Relaxed point defects in GeKAc3Te3 (I4132)

Each is one defect in a periodic cell, named by the atoms that it adds and removes. Nearby atoms may have rearranged, and its site needn't be the most stable one. Unless it was free, the lattice is the bulk crystal's, which may come from another functional.

One interstitial Ge atom (Ac24Ge9K8Te24, charge -1, atomic moments summing to 0.4 μB), loosely relaxed in r2SCAN+rVV10:
65
Lattice="0 0 -13.4422 0 13.4422 0 13.4422 0 0" pbc="T T T"
Ac 4.833 1.739 -11.875
Ge 1.599 1.667 -11.754
Te 8.361 1.756 -11.799
Ac 8.51 5.066 -11.838
K 8.359 11.8 -11.75
Te 4.959 11.855 -11.76
Ac 11.814 1.817 -11.727
Ac 1.519 4.925 -11.728
Te 5.011 5.048 -11.7
Ge 11.725 5.06 -11.709
Te 1.608 8.403 -11.697
Te 8.425 8.385 -11.726
K 5.016 8.459 -11.725
Te 11.772 11.774 -11.698
Ac 11.742 8.29 -11.617
Ac 1.645 11.891 -11.632
Ac 1.622 1.546 -8.525
Te 4.948 1.663 -8.455
Ac 11.74 5.181 -8.485
K 8.354 1.709 -8.4
Te 11.748 1.7 -8.435
Te 1.606 5.037 -8.41
Te 8.431 5.115 -8.369
Ge 11.74 8.42 -8.382
Ac 1.544 8.523 -8.389
Ge 1.659 11.736 -8.416
Ac 11.86 11.653 -8.387
K 5.019 5.073 -8.346
Te 5.023 8.474 -8.339
Te 8.375 11.739 -8.339
Ac 4.884 11.768 -8.297
Ac 8.5 8.423 -8.241
Te 1.539 1.49 -5.189
Ac 1.762 11.72 -5.169
Ac 4.944 1.509 -5.068
Te 1.658 8.401 -5.078
Ac 11.625 8.424 -5.135
Te 11.717 11.733 -5.073
Ge 5.004 11.774 -5.054
Te 8.269 1.719 -4.992
K 11.653 1.705 -5.032
K 1.722 4.953 -4.972
Te 11.723 5.117 -5.013
Te 5.16 5.203 -5.005
Ac 5.156 8.548 -5.022
Ge 8.401 8.455 -5.004
Ac 8.244 11.678 -5.022
Ac 8.401 5.211 -4.882
Ge 3.786 3.15 -2.841
Ac 8.426 8.36 -1.767
Ac 5 11.934 -1.819
Ac 8.234 1.885 -1.681
K 1.674 8.389 -1.662
Te 11.716 8.405 -1.652
Te 5.086 8.579 -1.692
Te 1.694 11.768 -1.69
Te 8.32 11.83 -1.713
K 11.717 11.792 -1.663
Te 11.642 1.756 -1.614
Ge 8.453 5.121 -1.643
Ac 1.572 1.616 -1.536
Ge 5.122 1.641 -1.526
Te 1.553 5.04 -1.532
Ac 11.628 5.081 -1.521
Ac 5.304 5.248 -1.526

One interstitial K atom (Ac24Ge8K9Te24, charge +1), relaxed in r2SCAN+rVV10:
65
Lattice="0 0 -13.4422 0 13.4422 0 13.4422 0 0" pbc="T T T"
Ac 4.884 1.703 -11.908
Te 8.243 1.856 -11.931
Ac 12.037 1.936 -11.85
Ac 8.545 5.083 -11.911
K 8.226 11.564 -11.918
Ge 1.684 1.701 -11.777
Ac 1.619 4.973 -11.773
Te 5.06 5.012 -11.819
Ge 11.796 5.062 -11.78
K 5.059 8.407 -11.755
Te 4.958 11.825 -11.756
Te 8.476 8.332 -11.746
Te 1.659 8.419 -11.708
Te 11.844 11.709 -11.733
Ac 11.798 8.275 -11.641
Ac 1.687 11.885 -11.646
K 9.776 13.433 -10.092
Ac 1.692 1.553 -8.52
Te 1.656 5.017 -8.459
Ac 11.795 5.169 -8.526
Te 4.963 1.617 -8.413
Te 11.841 1.727 -8.439
K 5.055 5.035 -8.411
Te 8.472 5.104 -8.419
Ge 11.804 8.378 -8.388
Ac 1.623 8.467 -8.393
Ge 1.687 11.735 -8.388
K 8.238 1.867 -8.252
Te 5.064 8.429 -8.346
Ac 8.553 8.357 -8.255
Ac 12.042 11.507 -8.319
Ac 4.885 11.741 -8.259
Te 8.242 11.583 -8.235
Te 1.719 1.618 -5.062
K 11.762 1.658 -5.051
Te 11.726 5.066 -5.058
Te 1.698 8.435 -5.082
Ac 11.663 8.373 -5.13
Ac 1.824 11.747 -5.121
Te 11.767 11.696 -5.064
Te 8.355 1.666 -4.996
K 1.696 5.027 -5.05
Te 5.106 5.03 -5.006
Ge 8.42 8.39 -5.03
Ac 5.174 8.512 -5.032
Ac 8.282 11.619 -4.992
Ge 5.033 11.757 -5.03
Ac 5.029 1.554 -4.916
Ac 8.414 5.169 -4.911
Ac 8.418 8.268 -1.81
Ac 5.028 11.889 -1.814
Ge 5.038 1.686 -1.698
Te 11.767 1.743 -1.66
Ac 8.286 1.822 -1.733
Ac 5.173 4.931 -1.693
Ge 8.417 5.049 -1.69
K 1.7 8.414 -1.674
Te 5.108 8.412 -1.72
Te 11.729 8.373 -1.666
Te 1.717 11.823 -1.663
Te 8.352 11.776 -1.73
K 11.76 11.783 -1.674
Ac 1.826 1.693 -1.603
Te 1.696 5.006 -1.643
Ac 11.659 5.067 -1.596

One interstitial Ac atom (Ac25Ge8K8Te24, charge +3), relaxed in r2SCAN+rVV10:
65
Lattice="0 0 -13.4422 0 13.4422 0 13.4422 0 0" pbc="T T T"
Ac 4.894 1.666 -11.917
Ac 8.401 5.13 -11.868
Ge 1.628 1.628 -11.814
Te 8.281 1.777 -11.793
Ac 1.524 4.895 -11.774
Te 4.972 4.965 -11.826
Te 5.044 11.803 -11.767
K 8.382 11.805 -11.756
Ge 11.704 5.086 -11.718
Te 1.645 8.284 -11.668
K 5.068 8.37 -11.743
Te 8.458 8.411 -11.749
Ac 11.552 2.125 -11.561
Ac 11.747 8.236 -11.582
Te 11.745 11.611 -11.624
Ac 1.881 11.553 -11.316
Ac 1.668 1.525 -8.545
Te 4.964 1.616 -8.47
Te 1.617 4.971 -8.478
K 8.371 1.701 -8.372
Te 11.803 1.674 -8.397
K 5.031 5.029 -8.412
Te 8.441 5.103 -8.401
Ac 11.743 5.194 -8.425
Ge 11.784 8.4 -8.373
Ge 1.724 11.705 -8.356
Te 8.45 11.734 -8.362
Ac 1.573 8.4 -8.313
Te 5.041 8.44 -8.341
Ac 8.516 8.412 -8.264
Ac 11.885 11.613 -8.33
Ac 5.018 11.741 -8.25
Te 1.775 1.644 -5.158
Ac 1.859 11.745 -5.207
K 11.805 1.684 -5.058
K 1.701 5.067 -5.072
Ac 11.646 8.394 -5.142
Te 11.812 11.73 -5.113
Ac 5.13 1.573 -5.042
Te 8.41 1.691 -4.982
Te 5.103 5.039 -5.001
Te 11.734 5.076 -4.992
Ge 8.419 8.418 -5.023
Te 1.691 8.456 -5.032
Ac 5.178 8.515 -5.032
Ac 8.3 11.646 -5.047
Ge 5.069 11.783 -5.041
Ac 8.411 5.177 -4.925
Ac 2.126 1.882 -1.888
K 11.506 11.507 -1.934
Ac 8.391 8.299 -1.796
Te 1.817 11.745 -1.833
Ac 5.111 11.884 -1.83
Ge 5.086 1.724 -1.738
Te 11.602 1.812 -1.696
Ac 8.234 1.858 -1.692
Ac 5.193 5.017 -1.7
Ge 8.399 5.07 -1.658
Te 5.075 8.449 -1.709
Te 8.327 11.811 -1.711
Te 1.675 5.046 -1.639
Ac 11.612 5.107 -1.555
Te 11.729 8.325 -1.631
K 1.683 8.383 -1.638
Ac 13.386 13.388 -0.056

One interstitial Ac atom (Ac25Ge8K8Te24, charge +2, atomic moments summing to 0.3 μB), relaxed in r2SCAN+rVV10:
65
Lattice="0 0 -13.4422 0 13.4422 0 13.4422 0 0" pbc="T T T"
Ac 4.878 1.667 -11.931
Ac 8.41 5.129 -11.87
Ge 1.645 1.657 -11.787
Te 8.282 1.778 -11.789
Ac 1.509 4.877 -11.763
Te 4.97 4.972 -11.825
Te 5.042 11.801 -11.776
K 8.384 11.807 -11.753
Ge 11.693 5.092 -11.715
Te 1.65 8.278 -11.674
K 5.069 8.372 -11.747
Te 8.458 8.411 -11.741
Ac 11.571 2.113 -11.563
Ac 11.752 8.234 -11.586
Te 11.742 11.611 -11.625
Ac 1.867 11.559 -11.326
Ac 1.668 1.516 -8.562
Te 4.974 1.617 -8.474
Te 1.619 4.974 -8.462
K 8.375 1.693 -8.37
Te 11.802 1.656 -8.392
K 5.029 5.028 -8.414
Te 8.44 5.095 -8.396
Ac 11.748 5.182 -8.432
Ge 11.782 8.389 -8.369
Ge 1.732 11.7 -8.353
Te 8.455 11.723 -8.359
Ac 1.565 8.41 -8.322
Te 5.047 8.438 -8.345
Ac 8.524 8.404 -8.26
Ac 11.905 11.597 -8.343
Ac 5.009 11.745 -8.257
Te 1.774 1.654 -5.161
Ac 1.854 11.752 -5.215
K 11.805 1.69 -5.057
K 1.692 5.07 -5.065
Ac 11.656 8.394 -5.144
Te 11.801 11.733 -5.114
Ac 5.123 1.571 -5.038
Te 8.405 1.7 -4.983
Te 5.097 5.047 -5.003
Te 11.723 5.082 -4.986
Ge 8.421 8.423 -5.018
Te 1.703 8.456 -5.037
Ac 5.18 8.524 -5.035
Ac 8.301 11.652 -5.046
Ge 5.071 11.784 -5.048
Ac 8.408 5.182 -4.919
Ac 2.116 1.866 -1.878
K 11.516 11.519 -1.92
Ac 8.398 8.297 -1.788
Te 1.799 11.732 -1.85
Ac 5.094 11.901 -1.84
Ge 5.091 1.732 -1.746
Te 11.612 1.819 -1.703
Ac 8.237 1.854 -1.69
Ac 5.183 5.014 -1.699
Ge 8.39 5.068 -1.657
Te 5.083 8.455 -1.716
Te 8.32 11.802 -1.707
Te 1.664 5.04 -1.634
Te 11.734 8.327 -1.644
K 1.688 8.378 -1.64
Ac 11.604 5.104 -1.536
Ac 13.41 13.407 -0.036

Te in place of one K atom (Ac24Ge8K7Te25, charge -1), relaxed in r2SCAN+rVV10:
64
Lattice="0 0 -13.4422 0 13.4422 0 13.4422 0 0" pbc="T T T"
Ac 4.914 1.696 -11.901
Ac 8.541 5.062 -11.87
Ge 1.686 1.695 -11.768
Te 8.395 1.758 -11.798
Ac 11.879 1.785 -11.775
Ac 1.549 4.927 -11.777
Te 5.049 5.015 -11.813
Ge 11.76 5.052 -11.769
K 5.058 8.429 -11.753
Te 5.002 11.831 -11.762
Ac 11.771 8.335 -11.678
Te 1.648 8.411 -11.719
Te 8.458 8.37 -11.745
K 8.443 11.78 -11.729
Te 11.847 11.813 -11.719
Ac 1.674 11.894 -11.664
Ac 1.696 1.567 -8.539
Te 11.83 1.722 -8.459
Te 1.656 5.063 -8.466
Ac 11.786 5.202 -8.533
Te 5.014 1.661 -8.404
K 8.429 1.705 -8.391
K 5.062 5.07 -8.404
Te 8.469 5.115 -8.402
Ge 11.783 8.42 -8.415
Te 5.063 8.474 -8.354
Ac 1.568 8.551 -8.409
Ac 11.901 11.667 -8.44
Ge 1.722 11.776 -8.422
Ac 8.551 8.436 -8.258
Te 8.421 11.745 -8.275
Ac 4.948 11.786 -8.267
Ac 1.81 11.79 -5.175
Te 11.875 11.817 -5.204
Te 1.762 1.666 -5.062
K 1.684 5.074 -5.052
Te 11.719 5.146 -5.067
Ge 8.401 8.392 -5.059
Te 1.709 8.473 -5.1
Ac 11.65 8.502 -5.101
Te 8.38 1.704 -4.993
K 11.792 1.729 -5.047
Te 5.102 5.057 -4.991
Ac 5.197 8.552 -5.043
Ge 5.068 11.772 -5.036
Ac 5.071 1.559 -4.913
Ac 8.416 5.19 -4.93
Ac 8.407 11.63 -4.915
Ac 8.463 8.272 -1.786
Te 10.608 10.615 -1.769
Ac 4.878 11.887 -1.814
Ge 5.018 1.707 -1.685
Ac 8.281 1.921 -1.68
Ac 5.149 4.93 -1.683
Ge 8.413 5.063 -1.673
Te 12.054 8.061 -1.712
K 1.853 8.421 -1.685
Te 5.168 8.417 -1.722
Te 1.591 11.816 -1.697
Te 11.759 1.597 -1.636
Ac 1.757 1.66 -1.576
Ac 11.627 4.89 -1.572
Te 1.695 4.986 -1.646
Te 8.083 12.086 -1.649

Te in place of one Ac atom (Ac23Ge8K8Te25, charge +1), loosely relaxed in r2SCAN+rVV10:
64
Lattice="0 0 -13.4422 0 13.4422 0 13.4422 0 0" pbc="T T T"
Ac 8.516 5.057 -11.871
Ge 1.69 1.551 -11.76
Ac 5.009 1.67 -11.831
Te 8.411 1.727 -11.789
Te 5.028 4.97 -11.774
Te 1.619 8.389 -11.775
K 5.038 8.391 -11.763
Te 8.439 8.358 -11.759
K 8.405 11.755 -11.774
Ac 11.811 1.821 -11.678
Ac 1.549 4.997 -11.679
Ge 11.776 5.039 -11.737
Ac 1.684 11.79 -11.735
Te 4.988 11.806 -11.747
Te 11.821 11.788 -11.716
Ac 11.737 8.3 -11.644
Te 1.705 0.916 -9.161
Te 1.636 5.216 -8.45
Ac 11.802 5.17 -8.485
Ge 1.682 11.762 -8.53
Te 4.921 1.652 -8.408
K 8.41 1.713 -8.375
Te 11.885 1.7 -8.424
K 5.013 5.069 -8.367
Te 8.467 5.112 -8.39
Ac 1.538 8.513 -8.444
Te 5.027 8.524 -8.36
Ge 11.761 8.486 -8.414
Te 8.393 11.743 -8.36
Ac 11.794 11.719 -8.411
Ac 8.509 8.415 -8.272
Ac 4.997 11.839 -8.269
Ac 11.639 8.441 -5.162
K 1.679 5.029 -5.053
Te 1.676 8.524 -5.143
Ac 1.811 11.845 -5.086
Ge 5.023 11.794 -5.052
Te 11.777 11.756 -5.109
Te 8.341 1.695 -4.976
K 11.792 1.723 -5.013
Te 5.089 5.067 -4.961
Te 11.715 5.131 -5.015
Ge 8.399 8.424 -5.043
Ac 5.154 8.543 -5.047
Ac 8.284 11.658 -5.029
Te 1.732 1.633 -4.866
Ac 5.007 1.601 -4.917
Ac 8.401 5.177 -4.905
Ac 8.4 8.281 -1.802
Ac 5.065 11.882 -1.791
Ac 8.298 1.814 -1.673
Ge 8.403 5.041 -1.659
K 1.68 8.345 -1.738
Te 5.087 8.407 -1.731
Te 11.714 8.358 -1.677
Te 1.737 11.75 -1.693
Te 8.361 11.769 -1.73
K 11.762 11.767 -1.689
Ac 1.823 1.639 -1.569
Ge 5.048 1.671 -1.618
Te 11.78 1.723 -1.556
Te 1.684 4.939 -1.559
Ac 5.165 4.925 -1.649
Ac 11.648 5.036 -1.541

Te in place of one Ac atom (Ac23Ge8K8Te25, charge -1), loosely relaxed in r2SCAN+rVV10:
64
Lattice="0 0 -13.4422 0 13.4422 0 13.4422 0 0" pbc="T T T"
Ge 1.744 1.549 -11.885
Ac 5.001 1.663 -11.788
Te 8.425 1.725 -11.779
Te 5.051 4.977 -11.766
Ac 8.543 5.037 -11.84
Te 1.641 8.343 -11.784
Te 8.456 8.357 -11.764
Te 11.787 11.708 -11.785
Ac 1.67 11.765 -11.761
Te 4.988 11.793 -11.77
K 8.4 11.761 -11.766
Ac 1.556 4.919 -11.66
Ge 11.781 5.028 -11.728
K 5.055 8.382 -11.749
Ac 11.911 1.744 -11.568
Ac 11.765 8.265 -11.621
Te 1.242 0.698 -9.337
Ac 11.772 5.179 -8.464
Ge 1.767 11.602 -8.536
Ac 11.935 11.852 -8.474
K 8.201 1.761 -8.361
K 4.989 5.041 -8.356
Te 1.612 5.204 -8.443
Te 8.414 5.176 -8.376
Ac 1.552 8.514 -8.448
Ge 11.756 8.496 -8.404
Te 8.439 11.774 -8.359
Te 4.883 1.649 -8.348
Te 11.455 1.863 -8.324
Te 5.061 8.506 -8.349
Ac 8.561 8.463 -8.275
Ac 5.018 11.852 -8.299
Ac 11.662 8.467 -5.187
Ac 1.853 11.854 -5.172
K 1.695 5.023 -5.054
Te 1.703 8.521 -5.134
Ac 5.189 8.566 -5.052
Te 11.815 11.776 -5.145
Ac 5.016 1.609 -4.96
K 11.804 1.743 -4.983
Te 11.732 5.157 -4.979
Ge 8.424 8.45 -5.028
Ac 8.315 11.692 -5.043
Ge 5.072 11.796 -5.048
Te 8.357 1.717 -4.941
Te 5.107 5.087 -4.944
Ac 8.421 5.194 -4.901
Te 1.739 1.63 -4.848
Ac 8.424 8.286 -1.799
Ac 5.079 11.913 -1.816
K 1.7 8.345 -1.737
Te 5.111 8.413 -1.727
Te 11.731 8.356 -1.677
Te 1.761 11.742 -1.742
Te 8.385 11.772 -1.731
K 11.791 11.78 -1.733
Ge 5.076 1.682 -1.612
Ac 8.299 1.818 -1.647
Te 1.696 4.948 -1.559
Ac 5.181 4.908 -1.634
Ge 8.413 5.057 -1.647
Ac 1.827 1.635 -1.543
Te 11.767 1.733 -1.51
Ac 11.659 5.027 -1.503

Te in place of one Ac atom (Ac23Ge8K8Te25, charge -3), relaxed in r2SCAN+rVV10:
64
Lattice="0 0 -13.4422 0 13.4422 0 13.4422 0 0" pbc="T T T"
Ge 1.68 1.82 -12.041
Te 8.401 1.743 -11.77
Te 5.055 4.995 -11.768
Ac 8.533 5.032 -11.839
Te 1.624 8.39 -11.774
K 5.034 8.392 -11.756
Te 8.446 8.366 -11.767
Te 5.012 11.788 -11.787
Ac 4.813 1.666 -11.7
Ac 1.562 4.924 -11.722
Ge 11.748 5.057 -11.745
Te 11.809 11.745 -11.74
Ac 1.685 11.831 -11.702
K 8.409 11.79 -11.738
Ac 11.979 1.784 -11.624
Ac 11.761 8.272 -11.611
Te 1.719 0.619 -9.489
Te 1.619 5.141 -8.452
Ac 11.799 5.146 -8.489
K 8.441 1.725 -8.353
Te 11.722 1.792 -8.369
K 4.993 5.07 -8.354
Te 8.437 5.154 -8.367
Ac 1.564 8.478 -8.437
Te 5.079 8.526 -8.362
Ge 11.736 8.453 -8.406
Ac 11.985 11.799 -8.42
Te 5.172 1.717 -8.273
Ac 8.547 8.459 -8.275
Ge 1.689 11.502 -8.268
Te 8.414 11.753 -8.341
Ac 4.826 11.914 -8.304
Ac 11.655 8.451 -5.197
Ac 1.795 11.81 -5.167
K 1.676 5.004 -5.084
Te 1.677 8.452 -5.088
Ac 5.143 8.579 -5.062
Ac 8.259 11.684 -5.05
Te 11.744 11.755 -5.09
Te 1.747 1.639 -4.955
K 11.812 1.727 -5.015
Te 11.704 5.14 -4.993
Ge 8.401 8.431 -5.027
Ge 5.05 11.784 -5.026
Ac 5.008 1.597 -4.936
Te 8.37 1.715 -4.926
Te 5.093 5.095 -4.943
Ac 8.397 5.185 -4.895
Ac 8.392 8.279 -1.805
Ac 5.037 11.921 -1.813
K 1.671 8.374 -1.713
Te 5.087 8.408 -1.729
Te 11.697 8.358 -1.676
Te 1.731 11.756 -1.699
Te 8.356 11.759 -1.717
K 11.762 11.774 -1.695
Ac 1.796 1.65 -1.618
Ge 5.067 1.682 -1.628
Te 11.719 1.723 -1.563
Ac 8.252 1.807 -1.621
Ac 5.135 4.884 -1.63
Te 1.67 5.001 -1.638
Ge 8.391 5.058 -1.648
Ac 11.648 5.023 -1.51

Te in place of one Ac atom (Ac23Ge8K8Te25, charge -2, atomic moments summing to 0.4 μB), relaxed in r2SCAN+rVV10:
64
Lattice="0 0 -13.4422 0 13.4422 0 13.4422 0 0" pbc="T T T"
Ge 1.671 1.712 -12.009
Te 8.393 1.742 -11.772
Te 5.039 4.984 -11.767
Ac 8.529 5.041 -11.839
Te 1.623 8.376 -11.774
K 5.037 8.389 -11.753
Te 8.444 8.365 -11.764
Te 5.008 11.788 -11.785
Ac 4.856 1.659 -11.708
Ac 1.549 4.924 -11.709
Ge 11.755 5.048 -11.741
Te 11.81 11.746 -11.737
Ac 1.686 11.815 -11.716
K 8.407 11.783 -11.746
Ac 11.924 1.781 -11.622
Ac 11.751 8.27 -11.614
Te 1.723 0.65 -9.45
Te 1.62 5.166 -8.463
Ac 11.785 5.15 -8.483
K 8.437 1.731 -8.351
Te 11.715 1.794 -8.371
K 4.999 5.076 -8.354
Te 8.435 5.155 -8.37
Ac 1.556 8.488 -8.436
Te 5.067 8.538 -8.355
Ge 11.741 8.463 -8.403
Ge 1.684 11.53 -8.373
Ac 11.938 11.797 -8.422
Te 5.172 1.717 -8.273
Ac 8.543 8.451 -8.275
Te 8.408 11.753 -8.344
Ac 4.873 11.917 -8.309
Ac 11.648 8.453 -5.188
Ac 1.807 11.821 -5.164
K 1.678 5.006 -5.08
Te 1.681 8.476 -5.109
Ac 5.156 8.573 -5.058
Te 11.761 11.757 -5.1
K 11.805 1.729 -5.009
Te 11.707 5.143 -4.993
Ge 8.404 8.435 -5.027
Ac 8.267 11.688 -5.042
Ge 5.043 11.789 -5.037
Te 1.743 1.627 -4.926
Ac 5.019 1.605 -4.933
Te 8.37 1.714 -4.927
Te 5.091 5.093 -4.942
Ac 8.397 5.183 -4.897
Ac 8.397 8.283 -1.801
Ac 5.049 11.918 -1.815
K 1.676 8.363 -1.723
Te 5.089 8.411 -1.73
Te 11.705 8.359 -1.673
Te 1.734 11.754 -1.711
Te 8.358 11.762 -1.72
K 11.761 11.778 -1.698
Ac 1.806 1.65 -1.604
Ge 5.063 1.684 -1.617
Te 11.732 1.731 -1.554
Ac 8.257 1.807 -1.631
Ac 5.149 4.894 -1.632
Te 1.673 4.977 -1.611
Ge 8.394 5.057 -1.647
Ac 11.641 5.028 -1.512

Ge in place of one Te atom (Ac24Ge9K8Te23, charge -2), relaxed in r2SCAN+rVV10:
64
Lattice="0 0 -13.4422 0 13.4422 0 13.4422 0 0" pbc="T T T"
Ac 4.891 1.705 -11.924
Ac 1.606 4.952 -11.885
Ac 8.549 5.038 -11.93
Te 8.405 1.724 -11.809
Ac 11.918 1.838 -11.793
Te 5.101 5.003 -11.775
K 5.041 8.408 -11.785
Te 8.455 8.364 -11.762
Te 4.998 11.82 -11.76
K 8.402 11.77 -11.771
Ge 1.683 1.635 -11.719
Ge 11.749 5.06 -11.738
Ac 11.776 8.265 -11.661
Te 1.637 8.447 -11.701
Te 11.803 11.767 -11.718
Ac 1.678 11.915 -11.672
Ac 1.691 1.586 -8.558
Ac 11.778 5.159 -8.558
Te 11.812 1.674 -8.466
Te 5.008 1.633 -8.41
K 8.408 1.686 -8.413
Te 1.639 5.046 -8.439
K 5.045 5.042 -8.398
Te 8.46 5.092 -8.391
Ge 11.767 8.411 -8.407
Ac 1.566 8.522 -8.409
Te 5.053 8.456 -8.365
Ac 11.905 11.639 -8.416
Te 8.405 11.71 -8.353
Ge 1.684 11.75 -8.394
Ac 8.539 8.388 -8.281
Ac 4.905 11.773 -8.282
Ac 11.644 8.401 -5.172
Ac 1.801 11.764 -5.166
Te 1.731 1.614 -5.09
K 11.771 1.699 -5.054
Te 11.715 5.104 -5.073
Te 1.685 8.448 -5.093
Te 11.756 11.721 -5.098
Ge 5.042 11.764 -5.052
Te 8.356 1.675 -5.006
Te 5.102 5.055 -5.007
Ge 8.405 8.406 -5.049
Ac 5.166 8.529 -5.044
Ac 8.271 11.637 -5.031
Ac 5.034 1.575 -4.909
K 1.681 5.027 -4.905
Ac 8.405 5.156 -4.877
Ac 8.408 8.233 -1.8
Ac 5.032 11.913 -1.801
Ge 5.058 1.652 -1.703
Ac 8.259 1.845 -1.68
Ac 4.922 4.928 -1.668
Ge 8.406 5.037 -1.68
K 1.691 8.261 -1.673
Te 5.101 8.426 -1.748
Te 11.71 8.362 -1.698
Te 8.35 11.747 -1.735
Te 1.73 11.794 -1.69
K 11.764 11.753 -1.685
Te 11.707 1.687 -1.648
Ac 1.758 1.798 -1.595
Ac 11.882 5.023 -1.574
Ge 1.684 4.832 -1.475

Ge in place of one K atom (Ac24Ge9K7Te24, charge -1), relaxed in r2SCAN+rVV10:
64
Lattice="0 0 -13.4422 0 13.4422 0 13.4422 0 0" pbc="T T T"
Ac 4.897 1.681 -11.899
Ac 8.517 5.031 -11.884
Ge 1.666 1.676 -11.772
Te 8.376 1.711 -11.8
Ac 11.861 1.821 -11.803
Ac 1.539 4.918 -11.777
Te 5.031 4.994 -11.813
Ge 11.748 5.05 -11.775
Te 4.97 11.807 -11.766
Te 11.772 11.78 -11.768
Te 8.399 8.328 -11.709
Ac 11.705 8.297 -11.683
Te 1.594 8.405 -11.739
K 5.002 8.396 -11.746
K 8.363 11.733 -11.738
Ac 1.656 11.882 -11.68
Ac 1.653 1.537 -8.549
Te 11.783 1.669 -8.473
Te 1.626 5.03 -8.463
Ac 11.754 5.166 -8.535
Te 4.969 1.621 -8.401
K 8.38 1.686 -8.395
K 5.037 5.033 -8.404
Te 8.445 5.087 -8.396
Ge 11.757 8.399 -8.422
Ac 1.542 8.518 -8.425
Ac 11.858 11.625 -8.385
Ge 1.655 11.747 -8.423
Te 5.032 8.442 -8.339
Ac 8.519 8.4 -8.254
Te 8.375 11.723 -8.346
Ac 4.893 11.752 -8.268
Ac 11.646 8.417 -5.195
Ac 1.771 11.758 -5.15
Te 1.745 1.632 -5.066
Te 11.695 5.091 -5.053
Te 1.694 8.447 -5.113
Te 8.364 1.694 -4.997
K 11.772 1.674 -5.049
K 1.661 5.041 -5.047
Te 5.081 5.035 -4.995
Ge 8.414 8.413 -5.02
Ac 5.177 8.528 -5.021
Ac 8.31 11.643 -5.026
Te 11.775 11.722 -5.047
Ge 5.044 11.752 -5.033
Ac 5.057 1.539 -4.908
Ac 8.397 5.182 -4.904
Te 11.825 8.316 -1.759
Ac 5.007 11.88 -1.802
Ge 5.045 1.679 -1.679
Te 11.782 1.672 -1.655
Ac 8.304 1.825 -1.68
Ac 5.163 4.915 -1.683
Ge 8.405 5.051 -1.676
Ac 8.467 8.311 -1.741
K 1.741 8.417 -1.703
Te 5.136 8.409 -1.707
Te 1.675 11.818 -1.697
Te 8.384 11.813 -1.706
Ac 1.771 1.666 -1.578
Te 1.683 4.999 -1.639
Ac 11.63 4.995 -1.562
Ge 11.073 11.016 -1.037

Ge in place of one K atom (Ac24Ge9K7Te24, charge -3), loosely relaxed in r2SCAN+rVV10:
64
Lattice="0 0 -13.4422 0 13.4422 0 13.4422 0 0" pbc="T T T"
Ac 4.901 1.683 -11.908
Ac 8.528 5.037 -11.89
Ge 1.675 1.683 -11.76
Te 8.377 1.713 -11.784
Ac 11.87 1.793 -11.792
Ac 1.52 4.92 -11.79
Te 5.024 5 -11.802
Ge 11.742 5.039 -11.77
Te 4.978 11.811 -11.754
Te 11.803 11.794 -11.779
Te 8.397 8.329 -11.696
Ac 11.706 8.316 -11.719
Te 1.602 8.408 -11.719
K 5.007 8.405 -11.745
K 8.398 11.733 -11.742
Ac 1.645 11.894 -11.678
Ac 1.644 1.532 -8.544
Te 11.783 1.69 -8.46
Te 1.63 5.035 -8.469
Ac 11.753 5.183 -8.543
Te 4.965 1.636 -8.399
K 8.38 1.695 -8.381
K 5.039 5.042 -8.395
Te 8.443 5.093 -8.385
Ge 11.755 8.402 -8.415
Ac 1.534 8.531 -8.411
Ac 11.853 11.621 -8.428
Ge 1.672 11.747 -8.414
Te 5.03 8.448 -8.332
Te 8.374 11.733 -8.323
Ac 4.895 11.76 -8.259
Ac 8.531 8.412 -8.248
Te 1.742 1.643 -5.061
Te 11.714 5.097 -5.074
Ac 11.628 8.45 -5.143
Te 1.692 8.451 -5.1
Ac 1.779 11.761 -5.147
Te 11.81 11.763 -5.099
Te 8.368 1.7 -4.988
K 11.769 1.688 -5.042
Te 5.093 5.043 -4.989
K 1.679 5.05 -5.046
Ge 8.413 8.413 -5.028
Ac 5.197 8.541 -5.01
Ac 8.349 11.636 -4.974
Ge 5.044 11.763 -5.042
Ac 5.063 1.543 -4.89
Ac 8.41 5.206 -4.881
Ac 4.987 11.88 -1.807
Ge 5.016 1.701 -1.682
Ac 8.298 1.841 -1.673
Ac 5.186 4.933 -1.676
Ge 8.404 5.048 -1.661
Te 11.892 8.158 -1.737
K 1.768 8.422 -1.688
Te 5.135 8.417 -1.708
Ac 8.5 8.351 -1.748
Te 1.658 11.821 -1.688
Te 8.256 11.892 -1.686
Te 11.773 1.617 -1.642
Ac 1.775 1.671 -1.573
Ac 11.619 4.935 -1.571
Te 1.696 4.999 -1.642
Ge 10.903 10.744 -1.327
